Relaxed structures from a DFT study of a Si dangling bond (backed by three O) near the interface of SiO2 on the polar faces of 4H-SiC

They can include metastable forms and reference structures, such as a clean host or a free molecule. Learned potentials proposed many of the starting structures, and made any amorphous part.

A reaction's end (C91H8O63Si120), relaxed in r2SCAN:
282
Lattice="11.0972 0 0 -0.4268 11.089 0 -0.8096 0.6209 25.9901" pbc="T T T"
C 4.061 4.636 0.5
C 4.932 1.634 0.64
C 3.169 7.625 0.621
C 7.959 1.042 0.73
C 0.97 5.301 0.719
C 6.157 6.865 0.695
C 8.275 9.029 0.695
C 2.316 10.56 0.749
C 10.849 0.113 0.752
C 1.885 2.383 0.75
C 10.012 3.051 0.775
C 7.031 3.89 0.771
C 9.181 6.067 0.806
C 0.181 8.29 0.794
C 5.302 9.816 0.775
Si 3.625 2.899 1.226
Si 2.752 5.853 1.163
Si 6.594 2.176 1.342
Si 5.737 5.131 1.288
Si 7.852 7.322 1.345
Si 4.875 8.086 1.327
Si 1.894 8.819 1.335
Si 7.031 10.322 1.264
Si 1.458 0.662 1.37
Si 0.604 3.579 1.374
Si 8.736 4.318 1.382
Si -0.227 6.586 1.426
Si 9.982 9.501 1.368
Si 4.032 11.043 1.354
Si 9.632 1.365 1.486
C 2.749 5.844 3.119
C 6.593 2.152 3.229
C 3.619 2.899 3.155
C 5.727 5.112 3.189
C 7.874 7.32 3.228
C 4.876 8.073 3.211
C 1.903 8.806 3.224
C 7.032 10.313 3.185
C 4.033 11.037 3.234
C 1.467 0.669 3.251
C 9.601 1.389 3.322
C 0.617 3.61 3.254
C 8.735 4.357 3.255
C -0.223 6.573 3.28
C 9.999 9.523 3.251
Si 3.183 1.179 3.849
Si 5.308 3.388 3.837
Si 2.339 4.126 3.814
Si 7.437 5.595 3.849
Si 4.447 6.342 3.817
Si 1.495 7.073 3.844
Si 6.59 8.572 3.831
Si 6.169 0.43 3.855
Si 0.209 1.896 3.913
Si 8.297 2.633 3.884
Si 10.444 4.845 3.885
Si 9.581 7.806 3.881
Si 3.605 9.308 3.859
Si 0.617 10.028 3.873
Si 8.725 10.752 3.892
C 6.168 0.419 5.749
C 5.311 3.382 5.739
C 2.341 4.126 5.728
C 7.441 5.597 5.741
C 4.452 6.344 5.723
C 1.492 7.075 5.741
C 6.589 8.567 5.731
C 3.182 1.174 5.753
C 0.199 1.898 5.789
C 8.296 2.633 5.765
C 10.441 4.851 5.764
C 9.583 7.809 5.765
C 3.606 9.305 5.754
C 0.62 10.031 5.768
C 8.723 10.757 5.774
Si 1.48 0.67 6.4
Si 9.578 1.397 6.385
Si 6.585 2.139 6.375
Si 3.611 2.894 6.382
Si 0.638 3.63 6.377
Si 8.727 4.362 6.371
Si 5.728 5.112 6.357
Si 2.761 5.846 6.378
Si -0.218 6.58 6.368
Si 7.863 7.329 6.36
Si 4.883 8.069 6.367
Si 1.905 8.8 6.385
Si 10.009 9.534 6.396
Si 7.014 10.28 6.392
Si 4.035 11.028 6.386
C 8.73 4.36 8.249
C 5.726 5.115 8.242
C -0.215 6.586 8.245
C 7.861 7.336 8.237
C 1.477 0.674 8.291
C 9.576 1.395 8.259
C 6.581 2.131 8.259
C 3.612 2.889 8.283
C 0.642 3.631 8.256
C 2.757 5.845 8.277
C 4.885 8.068 8.263
C 1.904 8.801 8.276
C 10.009 9.54 8.281
C 7.014 10.284 8.285
C 4.033 11.025 8.284
Si 6.991 3.862 8.841
Si 9.16 6.118 8.829
Si 7.873 0.922 8.919
Si 4.882 1.656 8.939
Si 1.908 2.405 8.926
Si 10.039 3.11 8.856
Si 4.033 4.612 8.916
Si 1.049 5.349 8.908
Si 6.162 6.835 8.889
Si 3.186 7.571 8.914
Si 0.196 8.305 8.902
Si 8.295 9.05 8.906
Si 5.307 9.789 8.92
Si 2.329 10.527 8.916
Si -0.665 11.27 8.911
C 10.052 3.099 10.72
C 6.983 3.853 10.693
C 9.158 6.123 10.678
C 7.877 0.928 10.833
C 1.906 2.414 10.834
C 4.037 4.613 10.823
C 1.045 5.346 10.816
C 6.163 6.835 10.787
C 3.188 7.573 10.819
C 0.19 8.3 10.794
C 8.294 9.05 10.802
C 5.308 9.791 10.825
C 2.324 10.529 10.806
C -0.669 11.278 10.805
C 4.88 1.655 10.868
Si 8.731 4.359 11.112
Si 1.47 0.68 11.419
Si 5.769 5.098 11.397
Si 2.756 5.846 11.447
Si -0.262 6.566 11.402
Si 7.878 7.303 11.396
Si 1.893 8.804 11.424
Si 10.011 9.547 11.407
Si 7.018 10.284 11.448
Si 9.586 1.429 11.464
Si 6.604 2.17 11.461
Si 3.602 2.905 11.503
Si 0.606 3.628 11.469
Si 4.897 8.068 11.462
Si 4.019 11.003 11.482
C 8.737 4.342 12.836
C 1.475 0.682 13.278
C 5.81 5.089 13.281
C 2.769 5.859 13.341
C -0.291 6.538 13.304
C 7.896 7.275 13.294
C 1.873 8.8 13.301
C 10.014 9.562 13.28
C 7.018 10.283 13.341
C 9.584 1.455 13.446
C 6.617 2.183 13.4
C 0.574 3.635 13.437
C 4.911 8.064 13.401
C 4.016 10.985 13.404
C 3.587 2.921 13.46
Si 7.636 5.441 13.816
Si 8.357 2.883 13.898
Si 10.194 4.796 13.866
Si 4.526 6.309 13.901
Si 1.417 7.071 13.896
Si 9.592 7.817 13.858
Si 0.615 10.05 13.901
Si 8.726 10.779 13.949
Si 6.163 0.431 13.972
Si 3.163 1.152 13.971
Si 0.226 1.881 14.01
Si 5.342 3.422 13.978
Si 6.654 8.527 13.971
Si 3.551 9.222 14.037
Si 2.271 4.198 14.06
C 8.727 4.408 15.161
H 1.269 7.122 15.345
O 4.663 6.183 15.526
O 9.533 7.942 15.493
O 0.671 10.222 15.55
O 6.037 0.424 15.59
O 2.962 1.033 15.606
O 5.47 3.649 15.612
O 6.975 8.558 15.611
O 8.727 10.511 15.584
O 0.431 1.67 15.672
O 2.139 4.457 15.696
O 3.319 8.955 15.658
Si 8.477 8.997 16.145
Si 1.535 0.556 16.236
H 8.699 4.457 16.245
Si 5.225 4.99 16.493
Si 6.237 0.755 17.142
H 10.434 1.823 17.146
Si 2.496 5.149 17.133
O 2.402 6.767 17.119
Si 3.064 8.249 17.112
O 6.563 5.479 17.24
O 7.519 1.724 17.273
O 4.016 4.728 17.533
H 6.465 6.32 17.705
O 8.732 8.927 17.717
O 1.653 0.436 17.84
O 4.958 1.549 17.753
O 4.537 8.151 17.774
O 6.034 10.411 17.885
O 10.057 1.619 18.014
O 2.114 9.135 18.082
O 1.573 4.55 18.321
Si 8.597 2.154 18.396
O 8.598 3.769 18.56
Si 5.535 9.067 18.64
O 8.815 6.452 18.773
O 6.732 8.048 19.034
Si 8.352 7.987 18.971
Si 1.478 10.345 18.952
Si 4.649 2.252 19.181
O 3.088 2.633 19.315
O 5.616 3.501 19.52
Si 8.641 5.038 19.556
O 0.058 10.014 19.645
Si 1.939 3.701 19.662
O 8.144 1.413 19.769
O 4.799 9.52 19.989
O 0.606 2.956 20.209
O 2.491 10.702 20.19
O 5.02 1.132 20.281
O 9.015 8.612 20.288
O 7.297 5.155 20.455
O 9.892 4.847 20.563
Si 5.774 4.626 20.732
Si 4.05 10.762 20.68
Si 10.088 9.699 20.819
O 2.448 4.68 20.877
Si 8.672 1.169 21.272
Si -0.468 3.587 21.263
O 9.261 10.995 21.324
O 9.532 2.487 21.686
O 1.055 6.709 21.754
O -0.235 9.027 22.071
O 7.356 0.954 22.215
Si 1.66 5.261 22.175
O 4.527 10.667 22.227
O 0.426 4.217 22.485
Si 0.192 7.64 22.757
Si 5.627 11.531 23.067
O 9.961 6.795 23.193
O 2.529 5.527 23.515
O 5.22 1.582 23.821
O 8.826 4.462 24.091
O 1.133 7.922 24.051
O 4.101 3.704 24.221
O 9.757 2.032 24.301
O 5.086 5.99 24.316
O 3.933 8.18 24.264
O 6.674 8.252 24.273
O 2.386 10.116 24.327
O 8.711 10.374 24.327
O 6.165 10.662 24.305
O -0.001 11.243 24.323
O 2.623 1.582 24.358
Si 9.586 5.878 24.464
Si 3.68 5.182 24.604
Si 4.074 2.208 24.746
Si 5.32 7.516 24.818
Si 2.438 8.561 24.762
Si 7.317 9.673 24.833
Si 1.499 11.32 24.896
Si 9.632 11.628 24.878
Si 8.795 3.123 25.038
O 7.442 2.143 25.32
O -0.097 5.665 25.278
O 8.546 6.767 25.346
H 0.995 3.016 25.645
H 6.253 4.499 25.667
H -0.647 8.864 25.689
H 4.459 10.447 25.672

A reaction's end (C91H8O63Si120), relaxed in r2SCAN:
282
Lattice="11.0972 0 0 -0.4268 11.089 0 -0.8096 0.6209 25.9901" pbc="T T T"
C 4.059 4.637 0.5
C 4.929 1.636 0.641
C 3.167 7.626 0.623
C 7.957 1.043 0.73
C 0.969 5.302 0.722
C 6.154 6.864 0.694
C 8.272 9.028 0.693
C 2.314 10.562 0.75
C 10.847 0.114 0.754
C 1.883 2.384 0.751
C 10.011 3.054 0.776
C 7.03 3.891 0.771
C 9.18 6.069 0.809
C 0.18 8.291 0.795
C 5.299 9.817 0.775
Si 3.623 2.899 1.228
Si 2.752 5.854 1.165
Si 6.592 2.176 1.343
Si 5.735 5.131 1.289
Si 7.85 7.323 1.346
Si 4.873 8.087 1.327
Si 1.892 8.82 1.337
Si 7.029 10.322 1.264
Si 1.456 0.663 1.372
Si 0.603 3.58 1.377
Si 8.734 4.319 1.384
Si -0.228 6.587 1.429
Si 9.98 9.501 1.369
Si 4.03 11.044 1.355
Si 9.63 1.367 1.488
C 2.748 5.844 3.12
C 6.592 2.152 3.229
C 3.618 2.899 3.156
C 5.726 5.113 3.189
C 7.873 7.32 3.228
C 4.875 8.073 3.211
C 1.902 8.807 3.225
C 7.031 10.313 3.184
C 4.032 11.037 3.235
C 1.466 0.67 3.252
C 9.6 1.389 3.322
C 0.616 3.61 3.255
C 8.733 4.357 3.256
C -0.224 6.573 3.282
C 9.997 9.523 3.251
Si 5.307 3.388 3.838
Si 2.338 4.127 3.816
Si 7.436 5.595 3.85
Si 4.446 6.342 3.819
Si 1.495 7.073 3.846
Si 6.589 8.572 3.832
Si 6.168 0.43 3.856
Si 3.182 1.18 3.851
Si 0.208 1.896 3.915
Si 8.296 2.634 3.885
Si 10.443 4.845 3.886
Si 9.579 7.806 3.883
Si 3.604 9.308 3.86
Si 0.616 10.028 3.874
Si 8.724 10.752 3.892
C 6.168 0.418 5.749
C 5.311 3.382 5.739
C 2.341 4.127 5.729
C 7.44 5.597 5.741
C 4.452 6.344 5.724
C 1.492 7.075 5.742
C 6.588 8.567 5.731
C 3.182 1.174 5.755
C 0.199 1.899 5.789
C 8.295 2.633 5.765
C 10.441 4.851 5.765
C 9.583 7.809 5.765
C 3.605 9.305 5.755
C 0.62 10.031 5.769
C 8.722 10.756 5.773
Si 1.48 0.67 6.401
Si 9.577 1.397 6.384
Si 6.584 2.139 6.376
Si 3.611 2.894 6.384
Si 0.638 3.63 6.379
Si 8.726 4.362 6.371
Si 5.728 5.112 6.359
Si 2.761 5.845 6.38
Si -0.218 6.58 6.37
Si 7.863 7.329 6.361
Si 4.883 8.068 6.369
Si 1.906 8.8 6.387
Si 10.009 9.533 6.396
Si 7.013 10.279 6.393
Si 4.035 11.028 6.388
C 8.73 4.36 8.248
C 5.726 5.114 8.243
C -0.214 6.585 8.246
C 7.861 7.335 8.237
C 1.478 0.673 8.29
C 9.576 1.394 8.257
C 6.58 2.13 8.259
C 3.613 2.889 8.284
C 0.643 3.631 8.258
C 2.758 5.845 8.278
C 4.885 8.067 8.264
C 1.906 8.8 8.277
C 10.01 9.538 8.28
C 7.013 10.283 8.285
C 4.033 11.024 8.285
Si 6.992 3.861 8.841
Si 9.161 6.117 8.83
Si 7.873 0.921 8.917
Si 4.882 1.655 8.941
Si 1.91 2.405 8.927
Si 10.038 3.11 8.853
Si 4.033 4.612 8.92
Si 1.052 5.35 8.913
Si 6.163 6.834 8.891
Si 3.188 7.569 8.918
Si 0.197 8.304 8.903
Si 8.296 9.049 8.905
Si 5.308 9.787 8.923
Si 2.33 10.526 8.916
Si -0.665 11.269 8.91
C 10.05 3.098 10.714
C 6.984 3.851 10.692
C 9.161 6.122 10.679
C 7.877 0.926 10.828
C 1.908 2.413 10.834
C 4.037 4.613 10.828
C 1.051 5.346 10.823
C 6.165 6.833 10.788
C 3.192 7.571 10.825
C 0.192 8.299 10.794
C 8.295 9.048 10.8
C 5.308 9.787 10.827
C 2.325 10.527 10.804
C -0.669 11.278 10.802
C 4.879 1.654 10.871
Si 8.731 4.357 11.11
Si 1.472 0.679 11.416
Si 5.771 5.096 11.398
Si -0.258 6.564 11.405
Si 7.881 7.302 11.395
Si 1.895 8.802 11.425
Si 10.013 9.546 11.403
Si 7.019 10.282 11.446
Si 9.586 1.429 11.458
Si 6.605 2.167 11.459
Si 3.602 2.906 11.51
Si 0.603 3.625 11.462
Si 2.764 5.847 11.464
Si 4.9 8.063 11.47
Si 4.02 11.001 11.483
C 8.739 4.341 12.835
C 1.476 0.68 13.273
C 5.816 5.083 13.276
C -0.285 6.537 13.308
C 7.9 7.274 13.293
C 1.877 8.799 13.3
C 10.015 9.562 13.274
C 7.02 10.281 13.335
C 9.583 1.455 13.437
C 6.62 2.177 13.393
C 0.564 3.628 13.414
C 2.783 5.862 13.371
C 4.918 8.056 13.413
C 4.016 10.982 13.402
C 3.586 2.926 13.478
Si 7.635 5.441 13.809
Si 8.355 2.881 13.893
Si 10.196 4.795 13.862
Si 4.557 6.299 13.941
Si 1.421 7.076 13.909
Si 9.596 7.818 13.858
Si 0.617 10.048 13.895
Si 8.728 10.781 13.939
Si 6.165 0.427 13.97
Si 3.164 1.15 13.972
Si 0.224 1.877 14
Si 5.355 3.419 13.984
Si 6.66 8.529 13.972
Si 3.555 9.218 14.041
Si 2.243 4.199 14.055
C 8.72 4.411 15.159
H 1.258 7.156 15.355
O 9.537 7.951 15.49
O 0.667 10.216 15.542
O 6.036 0.41 15.584
O 2.956 1.028 15.603
O 5.557 3.637 15.61
O 4.803 6.162 15.566
O 6.987 8.568 15.606
O 8.733 10.525 15.574
O 0.425 1.663 15.663
O 1.961 4.492 15.666
O 3.322 8.943 15.657
Si 8.483 9.013 16.137
Si 1.528 0.549 16.23
H 8.693 4.454 16.245
Si 5.225 4.923 16.553
Si 6.205 0.727 17.145
H 10.386 1.774 17.098
Si 2.404 5.128 17.101
O 2.453 6.745 17.104
Si 3.087 8.243 17.12
O 7.442 1.757 17.287
O 3.876 4.528 17.371
O 6.238 5.32 17.73
O 8.755 8.957 17.707
O 4.877 1.424 17.762
O 4.553 8.187 17.779
O 1.214 11.509 17.831
O 6.092 10.395 17.872
O 10.006 1.577 17.966
O 2.101 9.11 18.075
O 1.511 4.581 18.339
Si 8.566 2.141 18.374
O 8.631 3.77 18.516
O 8.882 6.469 18.707
Si 5.569 9.07 18.652
Si 8.379 8 18.943
Si 1.483 10.333 18.942
Si 4.588 2.233 19.15
O 6.78 8.097 19.099
O 3.015 2.603 19.286
Si 5.484 5.179 19.314
O 5.529 3.496 19.365
Si 8.715 5.054 19.461
O 0.067 10.015 19.648
Si 1.901 3.696 19.657
O 8.135 1.433 19.765
O 4.83 9.567 19.983
O 0.545 2.975 20.193
O 2.496 10.694 20.175
O 4.981 1.178 20.31
O 7.247 5.152 20.265
O 9.075 8.557 20.278
O 9.831 4.857 20.601
Si 4.051 10.785 20.675
Si -0.999 9.689 20.814
O 2.422 4.637 20.897
H 7.204 5.643 21.093
Si 8.656 1.158 21.264
Si -0.501 3.583 21.278
O 9.24 10.976 21.296
O 9.51 2.475 21.7
O 1.041 6.696 21.757
O -0.231 9.033 22.083
O 7.348 0.931 22.212
Si 1.642 5.245 22.18
O 4.509 10.672 22.229
O 0.392 4.217 22.495
Si 0.19 7.64 22.759
Si 5.616 11.525 23.065
O 9.952 6.798 23.195
O 2.514 5.509 23.52
O 5.223 1.576 23.834
O 8.819 4.468 24.091
O 1.133 7.914 24.053
O 4.111 3.705 24.221
O 9.759 2.038 24.305
O 5.077 5.995 24.3
O 3.929 8.184 24.266
O 6.674 8.246 24.27
O 2.377 10.116 24.327
O 8.706 10.38 24.326
O 6.156 10.652 24.302
O -0.004 11.247 24.325
O 2.622 1.586 24.361
Si 9.589 5.88 24.472
Si 3.674 5.179 24.605
Si 4.074 2.209 24.748
Si 5.315 7.517 24.818
Si 2.434 8.562 24.764
Si 7.313 9.673 24.831
Si 1.496 11.323 24.898
Si 9.628 11.632 24.88
Si 8.793 3.126 25.04
O 7.442 2.144 25.321
O -0.096 5.665 25.28
O 8.546 6.768 25.349
H 0.993 3.016 25.646
H 6.251 4.499 25.667
H -0.648 8.865 25.69
H 4.456 10.449 25.673

A reaction's end (C91H8O63Si120), relaxed in r2SCAN:
282
Lattice="11.0972 0 0 -0.4268 11.089 0 -0.8096 0.6209 25.9901" pbc="T T T"
C 4.06 4.635 0.499
C 4.931 1.634 0.64
C 3.169 7.625 0.621
C 7.96 1.041 0.729
C 0.971 5.301 0.721
C 6.157 6.863 0.694
C 8.275 9.027 0.694
C 10.85 0.111 0.755
C 1.885 2.381 0.752
C 10.012 3.051 0.777
C 7.032 3.889 0.77
C 9.182 6.066 0.807
C 0.182 8.288 0.795
C 5.302 9.815 0.776
C 2.316 10.56 0.75
Si 3.625 2.898 1.227
Si 2.753 5.853 1.164
Si 6.595 2.175 1.341
Si 5.737 5.129 1.288
Si 7.853 7.321 1.345
Si 4.876 8.085 1.326
Si 1.895 8.818 1.335
Si 7.032 10.321 1.263
Si 1.458 0.661 1.371
Si 0.605 3.578 1.376
Si 8.737 4.317 1.383
Si -0.226 6.585 1.428
Si 9.982 9.499 1.369
Si 4.032 11.042 1.355
Si 9.632 1.364 1.487
C 2.75 5.843 3.12
C 6.593 2.151 3.229
C 3.619 2.898 3.156
C 5.728 5.111 3.189
C 7.875 7.319 3.228
C 4.877 8.071 3.211
C 1.904 8.805 3.225
C 7.033 10.311 3.185
C 4.034 11.035 3.235
C 1.467 0.668 3.253
C 9.601 1.387 3.323
C 0.618 3.608 3.255
C 8.735 4.356 3.256
C -0.222 6.571 3.282
C 9.999 9.521 3.252
Si 5.309 3.386 3.837
Si 2.34 4.125 3.815
Si 7.437 5.594 3.849
Si 4.448 6.34 3.818
Si 1.496 7.072 3.845
Si 6.591 8.571 3.831
Si 6.17 0.428 3.855
Si 3.184 1.178 3.85
Si 0.209 1.895 3.914
Si 8.297 2.632 3.884
Si 10.444 4.843 3.886
Si 9.581 7.804 3.882
Si 3.606 9.306 3.859
Si 0.618 10.026 3.874
Si 8.725 10.75 3.892
C 6.169 0.417 5.749
C 5.312 3.381 5.739
C 2.342 4.125 5.729
C 7.441 5.596 5.742
C 4.453 6.343 5.724
C 1.493 7.073 5.743
C 6.589 8.565 5.732
C 3.183 1.173 5.755
C 0.2 1.897 5.79
C 8.296 2.632 5.766
C 10.442 4.849 5.765
C 9.584 7.807 5.766
C 3.607 9.304 5.755
C 0.621 10.03 5.769
C 8.723 10.755 5.774
Si 1.481 0.669 6.4
Si 9.578 1.396 6.384
Si 6.585 2.138 6.375
Si 3.612 2.893 6.383
Si 0.639 3.629 6.378
Si 8.727 4.361 6.37
Si 5.729 5.111 6.358
Si 2.762 5.844 6.379
Si -0.217 6.579 6.369
Si 7.864 7.327 6.361
Si 4.884 8.067 6.368
Si 1.907 8.798 6.386
Si 10.01 9.532 6.396
Si 7.015 10.278 6.392
Si 4.036 11.026 6.387
C 8.73 4.36 8.248
C 5.726 5.114 8.243
C -0.213 6.584 8.247
C 7.862 7.334 8.238
C 1.478 0.672 8.291
C 9.576 1.394 8.257
C 6.581 2.129 8.259
C 3.613 2.888 8.284
C 0.644 3.63 8.258
C 2.759 5.844 8.279
C 4.886 8.066 8.265
C 1.906 8.799 8.278
C 10.011 9.537 8.281
C 7.014 10.282 8.285
C 4.034 11.023 8.285
Si 6.992 3.861 8.84
Si 9.162 6.116 8.83
Si 7.873 0.92 8.917
Si 4.882 1.654 8.939
Si 1.909 2.404 8.925
Si 10.038 3.109 8.853
Si 4.033 4.611 8.919
Si 1.052 5.349 8.912
Si 6.163 6.833 8.89
Si 3.188 7.568 8.917
Si 0.197 8.303 8.903
Si 8.296 9.048 8.905
Si 5.308 9.786 8.922
Si 2.331 10.525 8.917
Si -0.665 11.268 8.91
C 10.05 3.098 10.715
C 6.984 3.851 10.692
C 9.161 6.122 10.68
C 7.877 0.925 10.829
C 1.906 2.412 10.833
C 4.037 4.612 10.827
C 1.05 5.346 10.824
C 6.165 6.833 10.789
C 3.192 7.571 10.825
C 0.192 8.298 10.795
C 8.295 9.048 10.801
C 5.309 9.786 10.828
C 2.326 10.527 10.806
C -0.669 11.277 10.803
C 4.879 1.653 10.87
Si 8.731 4.357 11.111
Si 1.471 0.678 11.416
Si 5.77 5.095 11.397
Si -0.259 6.564 11.405
Si 7.88 7.302 11.397
Si 1.895 8.802 11.425
Si 10.012 9.546 11.404
Si 7.019 10.282 11.447
Si 9.586 1.429 11.458
Si 6.605 2.167 11.457
Si 3.6 2.904 11.505
Si 0.603 3.625 11.462
Si 2.763 5.847 11.461
Si 4.9 8.063 11.47
Si 4.021 11.001 11.484
C 8.737 4.342 12.836
C 1.475 0.68 13.274
C 5.813 5.083 13.279
C -0.287 6.537 13.309
C 7.899 7.274 13.295
C 1.876 8.799 13.301
C 10.015 9.562 13.275
C 7.019 10.282 13.337
C 9.583 1.456 13.439
C 6.618 2.179 13.391
C 0.564 3.629 13.418
C 2.781 5.862 13.369
C 4.917 8.057 13.415
C 4.018 10.983 13.407
C 3.581 2.923 13.469
Si 7.634 5.441 13.811
Si 8.354 2.882 13.893
Si 10.194 4.796 13.864
Si 4.552 6.301 13.934
Si 1.419 7.076 13.907
Si 9.594 7.819 13.861
Si 0.616 10.048 13.896
Si 8.727 10.781 13.941
Si 6.167 0.43 13.973
Si 3.162 1.15 13.971
Si 0.224 1.877 14.002
Si 5.346 3.415 13.972
Si 6.66 8.53 13.975
Si 3.554 9.219 14.041
Si 2.245 4.198 14.052
C 8.717 4.41 15.161
H 1.258 7.151 15.354
O 9.536 7.953 15.493
O 0.67 10.216 15.544
O 6.053 0.435 15.59
O 2.958 1.031 15.603
O 5.508 3.625 15.605
O 4.788 6.165 15.565
O 6.986 8.57 15.61
O 8.732 10.526 15.575
O 0.429 1.664 15.665
O 1.992 4.482 15.67
O 3.324 8.944 15.66
Si 8.484 9.015 16.144
Si 1.531 0.55 16.232
H 8.697 4.451 16.247
Si 5.183 4.914 16.532
H 10.395 1.75 17.101
Si 2.396 5.133 17.108
O 2.439 6.749 17.107
Si 3.077 8.246 17.12
Si 6.216 0.751 17.151
O 7.442 1.789 17.317
O 3.877 4.569 17.422
O 6.274 5.282 17.662
O 8.753 8.968 17.712
O 4.879 1.459 17.751
O 4.542 8.177 17.789
O 1.225 11.509 17.834
O 6.075 10.41 17.874
O 10.008 1.527 17.959
O 2.091 9.108 18.073
O 1.496 4.58 18.335
Si 8.599 2.156 18.387
O 8.722 3.778 18.519
Si 5.575 9.068 18.641
O 8.948 6.487 18.701
Si 8.388 7.992 18.945
Si 1.476 10.329 18.945
O 6.776 8.068 19.051
Si 4.553 2.217 19.152
O 2.99 2.601 19.288
Si 5.882 5.041 19.259
O 5.486 3.486 19.421
Si 8.701 5.082 19.485
O 0.059 10.019 19.648
Si 1.879 3.703 19.659
H 4.832 5.937 19.731
O 8.148 1.457 19.777
O 4.844 9.551 19.985
O 7.228 5.234 20.14
O 0.524 2.997 20.202
O 2.5 10.672 20.176
O 4.969 1.162 20.296
O 9.043 8.593 20.282
O 9.802 4.876 20.643
Si 4.054 10.765 20.676
Si 10.088 9.7 20.818
O 2.431 4.655 20.881
Si 8.662 1.172 21.277
Si -0.521 3.608 21.296
O 9.251 10.995 21.308
O 9.513 2.484 21.727
O 1.05 6.707 21.751
O -0.231 9.036 22.076
O 7.347 0.933 22.212
Si 1.648 5.255 22.176
O 4.517 10.667 22.227
O 0.405 4.226 22.498
Si 0.193 7.645 22.755
Si 5.62 11.524 23.068
O 9.964 6.802 23.199
O 2.529 5.52 23.508
O 5.218 1.573 23.83
O 1.14 7.921 24.046
O 8.833 4.463 24.094
O 4.103 3.703 24.218
O 9.767 2.035 24.312
O 5.081 5.99 24.307
O 3.936 8.182 24.264
O 6.677 8.247 24.273
O 2.388 10.118 24.329
O 8.707 10.378 24.327
O 6.159 10.654 24.306
O -0.001 11.238 24.327
O 2.619 1.585 24.361
Si 9.59 5.881 24.466
Si 3.678 5.179 24.604
Si 4.072 2.207 24.747
Si 5.321 7.514 24.815
Si 2.441 8.562 24.762
Si 7.316 9.671 24.831
Si 1.498 11.32 24.898
Si 9.632 11.627 24.881
Si 8.798 3.124 25.04
O 7.446 2.142 25.32
O -0.093 5.666 25.28
O 8.548 6.767 25.349
H 0.994 3.014 25.647
H 6.254 4.498 25.666
H -0.647 8.862 25.69
H 4.46 10.447 25.673
